Relaxed structures from a DFT study of Al(N(CH3)2)2(iPr-amd) adsorbed on Al/Co-terminated CoAl(110)

They can include metastable forms and reference structures, such as a clean host or a free molecule. Learned potentials proposed many of the starting structures, and made any amorphous part.

A slab (Al57C12Co56H29N4), relaxed in rev-vdW-DF2 with the first 56 atoms held:
158
Lattice="13.9062 0 0 -4.6354 11.472 0 0 0 27.5" pbc="T T F"
Al 0 0 6
Al 6.953 0 6
Co 4.635 0.819 6
Co 11.589 0.819 6
Al 2.318 1.639 6
Al 9.271 1.639 6
Co 0 2.458 6
Co 6.953 2.458 6
Al 4.635 3.278 6
Al 11.589 3.278 6
Co 2.318 4.097 6
Co 9.271 4.097 6
Al 0 4.917 6
Al 6.953 4.917 6
Co -2.318 5.736 6
Co 4.635 5.736 6
Al 2.318 6.555 6
Al 9.271 6.555 6
Co 0 7.375 6
Co 6.953 7.375 6
Al -2.318 8.194 6
Al 4.635 8.194 6
Co 2.318 9.014 6
Co 9.271 9.014 6
Al 0 9.833 6
Al 6.953 9.833 6
Co -2.318 10.653 6
Co 4.635 10.653 6
Al 3.477 0 8.007
Al 10.43 0 8.007
Co 1.159 0.819 8.007
Co 8.112 0.819 8.007
Al 5.794 1.639 8.007
Al 12.747 1.639 8.007
Co 3.477 2.458 8.007
Co 10.43 2.458 8.007
Al 1.159 3.278 8.007
Al 8.112 3.278 8.007
Co -1.159 4.097 8.007
Co 5.794 4.097 8.007
Al 3.477 4.917 8.007
Al 10.43 4.917 8.007
Co 1.159 5.736 8.007
Co 8.112 5.736 8.007
Al -1.159 6.555 8.007
Al 5.794 6.555 8.007
Co 3.477 7.375 8.007
Co 10.43 7.375 8.007
Al 1.159 8.194 8.007
Al 8.112 8.194 8.007
Co -1.159 9.014 8.007
Co 5.794 9.014 8.007
Al -3.477 9.833 8.007
Al 3.477 9.833 8.007
Co 1.159 10.653 8.007
Co 8.112 10.653 8.007
Al 0.003 0.008 10.006
Co 4.634 0.821 9.988
Co 11.591 0.82 9.986
Al 2.318 1.643 10.013
Al 9.27 1.631 10.005
Co 0.003 2.462 9.991
Co 6.944 2.458 9.978
Al 4.629 3.276 10.009
Al 11.594 3.276 10.005
Co 2.317 4.101 9.99
Co 9.261 4.116 9.998
Al 0.004 4.918 10.008
Co 4.638 5.732 9.984
Co 11.572 5.758 9.999
Al 2.317 6.557 10.011
Co -0.003 7.382 9.982
Co 6.972 7.354 10.012
Al 4.63 8.195 10.013
Co 2.315 9.011 9.991
Co 9.283 8.989 10.006
Al 0.003 9.837 10.009
Al 6.952 9.835 10.01
Co 4.632 10.648 9.991
Co -2.313 10.652 9.982
Al 2.313 11.468 10.013
Al 6.962 4.923 10.055
Al 9.269 6.555 10.12
Al -2.329 8.19 10.059
Co 1.158 0.84 11.937
Co 8.103 0.806 11.935
Co 3.471 2.467 11.938
Co 10.43 2.46 11.917
Co -1.157 4.105 11.925
Co 5.764 4.076 11.936
Co 1.163 5.743 11.937
Co 3.463 7.376 11.94
Co -1.134 9.043 11.937
Co 5.786 9.025 11.937
Co 1.153 10.651 11.94
Co 8.117 10.673 11.92
Al 8.102 3.227 12.02
Al 10.447 4.903 12.032
Al -1.123 6.559 12.045
Al -3.475 9.884 12.045
Al 3.476 0.023 12.126
Al 10.424 0.014 12.095
Al 5.783 1.623 12.126
Al 12.747 1.653 12.127
Al 1.156 3.288 12.136
Al 3.458 4.921 12.123
Al 5.75 6.572 12.05
Al 1.165 8.198 12.134
Al 8.095 8.218 12.053
Al 3.466 9.83 12.128
Co 8.058 5.697 12.263
Co 10.452 7.413 12.262
H 6.433 9.114 14.127
N 8 5.277 14.318
N 10.621 7.449 14.34
H 9.795 4.121 14.549
H 6.107 4.295 14.472
H 8.303 3.167 14.569
H 11.481 5.5 14.589
H 6.041 6.074 14.628
H -2.013 9.141 14.628
H -3.762 9.519 14.608
H -1.264 6.842 14.665
Al 8.811 6.953 14.682
C 8.746 4.133 14.881
C 6.634 5.183 14.876
C -2.291 6.534 14.939
C -3.012 8.78 14.933
H 7.944 10.839 14.883
C 6.568 9.194 15.235
H 6.267 11.343 15.186
H 4.441 9.522 15.295
N 7.599 8.198 15.535
C 7.046 10.624 15.486
H 4.9 7.855 15.678
C 5.184 8.907 15.826
H 8.716 4.166 15.985
H 6.676 5.091 15.98
H -2.358 6.554 16.041
H -3.047 8.723 16.038
H 7.289 10.811 16.543
N 8.891 6.836 16.699
C 7.953 7.778 16.769
H 5.106 9.148 16.896
H 10.138 5.355 17.334
C 9.502 6.116 17.818
H 7.051 9.344 17.945
H -2.728 7.503 18.04
C 7.328 8.29 18.038
H 7.821 4.744 18.073
H 6.411 7.721 18.253
C 8.504 5.342 18.692
C 10.448 6.978 18.67
H 8.006 8.176 18.887
H 7.898 6.005 19.325
H 9.912 7.733 19.262
H 9.048 4.656 19.358
H 11.002 6.339 19.374

A slab (Al57C12Co56H29N4), relaxed in rev-vdW-DF2 with the first 56 atoms held:
158
Lattice="13.9062 0 0 -4.6354 11.472 0 0 0 27.5" pbc="T T F"
Al 0 0 6
Al 6.953 0 6
Co 4.635 0.819 6
Co 11.589 0.819 6
Al 2.318 1.639 6
Al 9.271 1.639 6
Co 0 2.458 6
Co 6.953 2.458 6
Al 4.635 3.278 6
Al 11.589 3.278 6
Co 2.318 4.097 6
Co 9.271 4.097 6
Al 0 4.917 6
Al 6.953 4.917 6
Co -2.318 5.736 6
Co 4.635 5.736 6
Al 2.318 6.555 6
Al 9.271 6.555 6
Co 0 7.375 6
Co 6.953 7.375 6
Al -2.318 8.194 6
Al 4.635 8.194 6
Co 2.318 9.014 6
Co 9.271 9.014 6
Al 0 9.833 6
Al 6.953 9.833 6
Co -2.318 10.653 6
Co 4.635 10.653 6
Al 3.477 0 8.007
Al 10.43 0 8.007
Co 1.159 0.819 8.007
Co 8.112 0.819 8.007
Al 5.794 1.639 8.007
Al 12.747 1.639 8.007
Co 3.477 2.458 8.007
Co 10.43 2.458 8.007
Al 1.159 3.278 8.007
Al 8.112 3.278 8.007
Co -1.159 4.097 8.007
Co 5.794 4.097 8.007
Al 3.477 4.917 8.007
Al 10.43 4.917 8.007
Co 1.159 5.736 8.007
Co 8.112 5.736 8.007
Al -1.159 6.555 8.007
Al 5.794 6.555 8.007
Co 3.477 7.375 8.007
Co 10.43 7.375 8.007
Al 1.159 8.194 8.007
Al 8.112 8.194 8.007
Co -1.159 9.014 8.007
Co 5.794 9.014 8.007
Al -3.477 9.833 8.007
Al 3.477 9.833 8.007
Co 1.159 10.653 8.007
Co 8.112 10.653 8.007
Al 0.003 0.008 10.005
Co 4.634 0.821 9.988
Co 11.591 0.82 9.986
Al 2.318 1.643 10.013
Al 9.27 1.632 10.005
Co 0.003 2.462 9.99
Co 6.945 2.459 9.979
Al 4.629 3.276 10.009
Al 11.594 3.275 10.005
Co 2.317 4.101 9.99
Co 9.26 4.116 9.998
Al 0.004 4.918 10.008
Co 4.638 5.732 9.984
Co 11.572 5.757 9.999
Al 2.317 6.557 10.011
Co -0.003 7.382 9.981
Co 6.973 7.354 10.012
Al 4.631 8.195 10.013
Co 2.316 9.012 9.991
Co 9.283 8.989 10.007
Al 0.003 9.837 10.009
Al 6.952 9.836 10.009
Co 4.632 10.648 9.991
Co -2.313 10.652 9.982
Al 2.314 11.468 10.013
Al 6.962 4.923 10.056
Al 9.269 6.555 10.12
Al -2.329 8.19 10.058
Co 1.158 0.84 11.937
Co 8.103 0.806 11.936
Co 3.471 2.468 11.938
Co 10.43 2.46 11.918
Co -1.157 4.105 11.924
Co 5.763 4.076 11.936
Co 1.163 5.743 11.936
Co 3.463 7.376 11.94
Co -1.133 9.043 11.937
Co 5.787 9.025 11.936
Co 1.153 10.651 11.94
Co 8.117 10.673 11.92
Al 8.101 3.229 12.023
Al 10.446 4.902 12.032
Al -1.122 6.559 12.042
Al 5.75 6.572 12.05
Al -3.475 9.884 12.046
Al 3.477 0.023 12.126
Al 10.424 0.014 12.094
Al 5.784 1.623 12.127
Al 12.747 1.654 12.126
Al 1.156 3.288 12.136
Al 3.459 4.921 12.123
Al 1.166 8.198 12.134
Al 8.097 8.218 12.054
Al 3.467 9.831 12.129
Co 8.059 5.699 12.264
Co 10.454 7.412 12.262
H 6.482 9.154 14.135
N 7.995 5.302 14.322
N 10.648 7.431 14.337
H 6.087 4.353 14.486
H 8.252 3.188 14.582
H 9.765 4.11 14.554
H 11.469 5.464 14.576
H 6.049 6.134 14.626
H -1.95 9.098 14.61
H -3.692 9.509 14.618
H -1.248 6.78 14.651
Al 8.832 6.966 14.685
C 8.718 4.146 14.889
C 6.627 5.235 14.883
C -2.281 6.493 14.928
C -2.952 8.755 14.929
H 8.015 10.87 14.868
C 6.625 9.239 15.24
H 6.345 11.391 15.181
H 4.502 9.59 15.311
N 7.647 8.233 15.541
C 7.12 10.666 15.479
H 4.946 7.92 15.7
C 5.242 8.97 15.842
H 8.692 4.184 15.993
H 6.668 5.154 15.988
H -2.342 6.512 16.031
H -2.971 8.695 16.035
H 7.373 10.857 16.534
N 8.919 6.853 16.703
C 8.001 7.814 16.774
H 5.172 9.216 16.91
H 10.133 5.345 17.339
C 9.521 6.125 17.823
H 7.125 9.403 17.94
H -2.672 7.469 18.026
C 7.398 8.349 18.044
H 7.802 4.804 18.098
H 6.482 7.788 18.283
C 8.508 5.384 18.709
C 10.494 6.967 18.664
H 8.089 8.244 18.884
H 7.929 6.067 19.344
H 9.982 7.738 19.255
H 9.038 4.684 19.373
H 11.037 6.317 19.367

A slab (Al57C12Co56H29N4), relaxed in rev-vdW-DF2 with the first 56 atoms held:
158
Lattice="13.9062 0 0 -4.6354 11.472 0 0 0 27.5" pbc="T T F"
Al 0 0 6
Al 6.953 0 6
Co 4.635 0.819 6
Co 11.589 0.819 6
Al 2.318 1.639 6
Al 9.271 1.639 6
Co 0 2.458 6
Co 6.953 2.458 6
Al 4.635 3.278 6
Al 11.589 3.278 6
Co 2.318 4.097 6
Co 9.271 4.097 6
Al 0 4.917 6
Al 6.953 4.917 6
Co -2.318 5.736 6
Co 4.635 5.736 6
Al 2.318 6.555 6
Al 9.271 6.555 6
Co 0 7.375 6
Co 6.953 7.375 6
Al -2.318 8.194 6
Al 4.635 8.194 6
Co 2.318 9.014 6
Co 9.271 9.014 6
Al 0 9.833 6
Al 6.953 9.833 6
Co -2.318 10.653 6
Co 4.635 10.653 6
Al 3.477 0 8.007
Al 10.43 0 8.007
Co 1.159 0.819 8.007
Co 8.112 0.819 8.007
Al 5.794 1.639 8.007
Al 12.747 1.639 8.007
Co 3.477 2.458 8.007
Co 10.43 2.458 8.007
Al 1.159 3.278 8.007
Al 8.112 3.278 8.007
Co -1.159 4.097 8.007
Co 5.794 4.097 8.007
Al 3.477 4.917 8.007
Al 10.43 4.917 8.007
Co 1.159 5.736 8.007
Co 8.112 5.736 8.007
Al -1.159 6.555 8.007
Al 5.794 6.555 8.007
Co 3.477 7.375 8.007
Co 10.43 7.375 8.007
Al 1.159 8.194 8.007
Al 8.112 8.194 8.007
Co -1.159 9.014 8.007
Co 5.794 9.014 8.007
Al -3.477 9.833 8.007
Al 3.477 9.833 8.007
Co 1.159 10.653 8.007
Co 8.112 10.653 8.007
Al -0.001 0.002 10.011
Co 4.655 0.799 10.013
Co 11.585 0.827 9.981
Al 2.313 1.639 10.012
Co 6.965 2.435 10.005
Co -0.002 2.456 9.99
Al 4.635 3.28 10.009
Al 11.592 3.282 10.009
Co 2.315 4.093 9.99
Co 9.275 4.097 9.981
Al -0.004 4.913 10.013
Al 6.956 4.926 10.005
Co -2.319 5.738 9.988
Co 4.638 5.738 9.986
Al 2.316 6.549 10.004
Al 9.271 6.56 10.013
Co -0.009 7.376 9.978
Co 6.956 7.379 9.991
Al -2.324 8.193 10.009
Al 4.641 8.193 10.005
Co 2.308 9.034 9.998
Co 9.27 9.018 9.991
Al 6.957 9.835 10.008
Co -2.315 10.648 9.984
Co 4.618 10.675 9.999
Al 6.951 0 10.122
Al 9.259 1.635 10.059
Al 0.009 9.841 10.057
Co 1.145 0.82 11.94
Co 3.469 2.468 11.935
Co 10.456 2.489 11.937
Co -1.165 4.096 11.94
Co 5.801 4.118 11.919
Co 1.15 5.723 11.934
Co 8.111 5.757 11.937
Co 3.476 7.378 11.917
Co 10.424 7.385 11.938
Co -1.191 8.992 11.937
Co 5.795 9.023 11.925
Co 8.116 10.66 11.937
Al 10.465 0.006 12.043
Al 8.114 3.329 12.043
Al 1.146 8.147 12.019
Al 3.493 9.821 12.034
Al 3.433 0.013 12.052
Al 12.754 1.643 12.133
Al 5.78 1.664 12.056
Al 1.149 3.276 12.125
Al 3.471 4.931 12.09
Al 10.43 4.941 12.125
Al -1.17 6.54 12.127
Al 5.794 6.571 12.126
Al 8.109 8.205 12.136
Al -3.495 9.838 12.125
Co 8.132 0.859 12.264
Co 1.108 10.622 12.271
H 4.112 2.528 14.095
N 1.061 10.222 14.342
N 8.3 0.902 14.351
H 1.34 8.102 14.506
H -0.83 9.24 14.502
H 10.33 0.314 14.649
H 9.574 2.599 14.593
H 7.824 2.974 14.615
H 2.843 9.042 14.559
H 4.546 10.431 14.575
Al 6.507 0.409 14.75
H -0.899 11.018 14.652
H 5.55 4.308 14.839
C 8.584 2.24 14.928
C 1.787 9.05 14.868
C -0.306 10.129 14.905
C 4.674 11.464 14.932
H 3.857 4.767 15.125
C 4.223 2.628 15.205
H 2.09 2.92 15.257
C 4.654 4.076 15.441
N 5.281 1.67 15.544
H 2.572 1.248 15.577
C 2.839 2.297 15.771
H 9.253 0.002 16.033
H 8.581 2.192 16.033
H 1.73 9.036 15.968
H -0.259 10.041 16.01
H 4.887 4.288 16.496
N 6.578 0.382 16.812
C 5.64 1.331 16.796
H 2.743 2.489 16.849
H 3.741 9.824 17.241
H 4.504 2.845 17.846
H 9.184 0.778 17.934
H 2.185 9.28 17.92
C 5.042 1.919 18.047
C 3.017 9.984 18.053
C 2.524 11.428 18.093
H 4.333 1.2 18.489
H 7.988 1.947 18.526
C 8.289 0.89 18.561
H 5.818 2.121 18.794
H 1.73 11.463 18.861
H 3.516 9.738 19.002
H 8.574 0.649 19.597

A slab (Al57C12Co56H29N4), relaxed in rev-vdW-DF2 with the first 56 atoms held:
158
Lattice="13.9062 0 0 -4.6354 11.472 0 0 0 27.5" pbc="T T F"
Al 0 0 6
Al 6.953 0 6
Co 4.635 0.819 6
Co 11.589 0.819 6
Al 2.318 1.639 6
Al 9.271 1.639 6
Co 0 2.458 6
Co 6.953 2.458 6
Al 4.635 3.278 6
Al 11.589 3.278 6
Co 2.318 4.097 6
Co 9.271 4.097 6
Al 0 4.917 6
Al 6.953 4.917 6
Co -2.318 5.736 6
Co 4.635 5.736 6
Al 2.318 6.555 6
Al 9.271 6.555 6
Co 0 7.375 6
Co 6.953 7.375 6
Al -2.318 8.194 6
Al 4.635 8.194 6
Co 2.318 9.014 6
Co 9.271 9.014 6
Al 0 9.833 6
Al 6.953 9.833 6
Co -2.318 10.653 6
Co 4.635 10.653 6
Al 3.477 0 8.007
Al 10.43 0 8.007
Co 1.159 0.819 8.007
Co 8.112 0.819 8.007
Al 5.794 1.639 8.007
Al 12.747 1.639 8.007
Co 3.477 2.458 8.007
Co 10.43 2.458 8.007
Al 1.159 3.278 8.007
Al 8.112 3.278 8.007
Co -1.159 4.097 8.007
Co 5.794 4.097 8.007
Al 3.477 4.917 8.007
Al 10.43 4.917 8.007
Co 1.159 5.736 8.007
Co 8.112 5.736 8.007
Al -1.159 6.555 8.007
Al 5.794 6.555 8.007
Co 3.477 7.375 8.007
Co 10.43 7.375 8.007
Al 1.159 8.194 8.007
Al 8.112 8.194 8.007
Co -1.159 9.014 8.007
Co 5.794 9.014 8.007
Al -3.477 9.833 8.007
Al 3.477 9.833 8.007
Co 1.159 10.653 8.007
Co 8.112 10.653 8.007
Co 4.653 0.798 9.999
Co 11.586 0.824 9.984
Al 2.313 1.638 10.008
Co 6.964 2.439 9.998
Co 0 2.454 9.99
Al 4.63 3.28 10.005
Al 11.595 3.279 10.009
Co 2.315 4.094 9.991
Co 9.28 4.097 9.978
Al 0 4.912 10.014
Al 6.955 4.924 10.004
Co -2.317 5.735 9.988
Co 4.633 5.735 9.986
Al 2.314 6.548 10.005
Al 9.275 6.559 10.013
Co -0.005 7.376 9.982
Co 6.956 7.38 9.991
Al -2.321 8.19 10.009
Al 4.636 8.192 10.009
Co 2.306 9.039 10.006
Co 9.273 9.016 9.99
Al 6.958 9.833 10.012
Co -2.315 10.645 9.981
Co 4.616 10.673 10.013
Al -4.635 11.47 10.011
Al 6.955 0 10.122
Al 9.262 1.631 10.058
Al 0.012 9.838 10.06
Co 1.155 0.813 11.936
Co 3.475 2.451 11.924
Co 10.462 2.481 11.936
Co -1.154 4.088 11.938
Co 5.795 4.096 11.917
Co 1.16 5.717 11.937
Co 8.12 5.749 11.934
Co 3.47 7.354 11.92
Co 10.435 7.377 11.94
Co -1.186 8.984 11.938
Co 5.801 9.005 11.934
Co 8.124 10.652 11.94
Al 5.779 1.655 12.032
Al 8.126 3.325 12.02
Al 1.157 8.145 12.046
Al -1.196 11.467 12.039
Al 12.765 1.634 12.125
Al 1.162 3.269 12.136
Al 3.477 4.902 12.126
Al 10.44 4.933 12.127
Al -1.159 6.532 12.126
Al 5.8 6.542 12.092
Al 8.121 8.197 12.127
Al -3.484 9.829 12.133
Al 3.489 9.81 12.058
Al 5.837 11.458 12.051
Co 8.163 0.85 12.271
Co 1.137 10.618 12.264
H 5.096 8.903 14.118
N 8.22 1.233 14.345
N 0.941 10.607 14.35
H 10.132 2.171 14.508
H 8.001 3.359 14.511
H 4.748 1.104 14.552
H 6.471 2.463 14.56
H 1.357 8.526 14.633
H -0.381 8.946 14.58
H -1.073 11.257 14.636
H 10.162 0.392 14.65
Al 2.741 11.063 14.761
C 4.592 0.079 14.918
C 9.589 1.292 14.908
C 7.525 2.424 14.872
H 3.628 7.145 14.869
C 0.613 9.282 14.93
H 5.319 6.664 15.13
C 4.981 8.806 15.226
H 7.108 8.478 15.298
C 4.533 7.362 15.46
N 3.933 9.777 15.562
H 6.652 10.164 15.583
C 6.367 9.122 15.796
H 4.644 0.079 16.02
H 9.546 1.376 16.013
H 7.58 2.436 15.972
H 0.599 9.335 16.035
H 4.313 7.147 16.517
C 3.571 10.121 16.812
N 2.657 11.093 16.822
H 6.454 8.953 16.878
H 5.57 1.72 17.248
H 7.145 2.198 17.932
H 4.695 8.599 17.866
H 0.025 10.799 17.921
C 6.716 0.064 18.1
C 6.284 1.529 18.062
C 4.135 9.512 18.068
H 1.167 9.581 18.521
H 4.814 10.232 18.554
C 0.909 10.65 18.556
H 3.335 9.281 18.781
H 2.865 11.465 18.875
H 5.793 1.794 19.01
H 0.625 10.901 19.589

A slab (Al57C12Co56H29N4), relaxed in rev-vdW-DF2 with the first 56 atoms held:
158
Lattice="13.9062 0 0 -4.6354 11.472 0 0 0 27.5" pbc="T T F"
Al 0 0 6
Al 6.953 0 6
Co 4.635 0.819 6
Co 11.589 0.819 6
Al 2.318 1.639 6
Al 9.271 1.639 6
Co 0 2.458 6
Co 6.953 2.458 6
Al 4.635 3.278 6
Al 11.589 3.278 6
Co 2.318 4.097 6
Co 9.271 4.097 6
Al 0 4.917 6
Al 6.953 4.917 6
Co -2.318 5.736 6
Co 4.635 5.736 6
Al 2.318 6.555 6
Al 9.271 6.555 6
Co 0 7.375 6
Co 6.953 7.375 6
Al -2.318 8.194 6
Al 4.635 8.194 6
Co 2.318 9.014 6
Co 9.271 9.014 6
Al 0 9.833 6
Al 6.953 9.833 6
Co -2.318 10.653 6
Co 4.635 10.653 6
Al 3.477 0 8.007
Al 10.43 0 8.007
Co 1.159 0.819 8.007
Co 8.112 0.819 8.007
Al 5.794 1.639 8.007
Al 12.747 1.639 8.007
Co 3.477 2.458 8.007
Co 10.43 2.458 8.007
Al 1.159 3.278 8.007
Al 8.112 3.278 8.007
Co -1.159 4.097 8.007
Co 5.794 4.097 8.007
Al 3.477 4.917 8.007
Al 10.43 4.917 8.007
Co 1.159 5.736 8.007
Co 8.112 5.736 8.007
Al -1.159 6.555 8.007
Al 5.794 6.555 8.007
Co 3.477 7.375 8.007
Co 10.43 7.375 8.007
Al 1.159 8.194 8.007
Al 8.112 8.194 8.007
Co -1.159 9.014 8.007
Co 5.794 9.014 8.007
Al -3.477 9.833 8.007
Al 3.477 9.833 8.007
Co 1.159 10.653 8.007
Co 8.112 10.653 8.007
Al 6.955 0 10.012
Co 4.638 0.82 9.993
Co 11.588 0.819 9.983
Al 2.318 1.638 10.014
Al 9.269 1.641 10.01
Co 0.003 2.452 9.988
Co 6.948 2.455 9.989
Al 4.632 3.277 10.015
Al 11.589 3.277 10.009
Co 2.317 4.096 9.996
Co 9.286 4.105 10.014
Al -0.002 4.916 10.009
Al 6.95 4.915 9.995
Co 4.631 5.734 9.991
Co 11.576 5.724 10.01
Al 2.318 6.554 10.013
Al 9.276 6.558 10.031
Co -0.002 7.378 9.996
Co 6.968 7.386 10.014
Al -2.318 8.193 10.01
Al 4.64 8.194 10.011
Co 2.322 9.015 9.992
Co 9.258 9.003 10.011
Al 0.003 9.833 10.021
Al 6.954 9.832 10.008
Co -2.314 10.648 9.997
Co 4.635 10.655 9.989
Al -4.634 11.467 10.009
Co 1.161 0.813 11.936
Co 8.109 0.812 11.938
Co 3.475 2.459 11.94
Co 10.433 2.471 11.921
Co -1.166 4.09 11.918
Co 5.795 4.1 11.93
Co 1.154 5.736 11.935
Co 8.095 5.722 11.9
Co 3.477 7.374 11.936
Co 5.819 9.012 11.924
Co 8.105 10.64 11.919
Co 1.176 10.66 11.938
Co 10.438 7.375 11.96
Co -1.164 9.008 11.954
Al 3.481 0.004 12.102
Al 10.429 0.008 12.114
Al 5.796 1.645 12.134
Al 12.746 1.628 12.11
Al 1.152 3.275 12.125
Al 8.111 3.269 12.082
Al 3.475 4.917 12.134
Al -1.176 6.548 12.091
Al 5.792 6.558 12.087
Al 1.167 8.194 12.099
Al -3.486 9.816 12.093
Al 3.496 9.827 12.129
Al 10.427 4.948 12.467
Al 8.151 8.175 12.482
H -1.297 8.908 14.042
N 10.375 5.125 14.496
N 8.327 8.06 14.511
Al 10.063 7.086 14.609
H 8.331 4.555 14.689
H -1.411 5.3 14.655
H 7.085 6.34 14.73
H 9.242 9.98 14.676
H 9.495 3.224 14.887
H 6.236 7.896 14.894
H 11.855 3.678 15
H 7.491 9.96 14.991
C 9.317 4.294 15.106
C 11.662 4.758 15.129
H 0.104 7.199 15.132
C 7.178 7.363 15.128
H 0.884 8.799 15.104
C 8.43 9.397 15.138
H -0.546 10.916 15.106
C -1.279 8.884 15.171
H -2.31 10.801 15.308
N -2.449 8.086 15.513
C 0.051 8.221 15.537
C -1.35 10.35 15.604
H 9.288 4.426 16.198
H 11.652 4.999 16.206
H 7.285 7.313 16.223
H 8.631 9.308 16.22
H 0.219 8.165 16.623
N 9.963 7.014 16.73
H -1.223 10.481 16.688
C -2.891 7.819 16.762
H 8.379 5.955 17.461
C 9.227 6.513 17.895
H -1.214 8.595 17.889
C -2.288 8.423 18.003
H 10.41 4.684 18.104
H 8.048 8.334 18.184
H -2.762 9.398 18.198
C 10.011 5.49 18.734
C 8.602 7.599 18.786
H -2.45 7.79 18.879
H 10.857 5.943 19.271
H 9.35 8.139 19.38
H 9.347 5.037 19.486
H 7.893 7.136 19.489
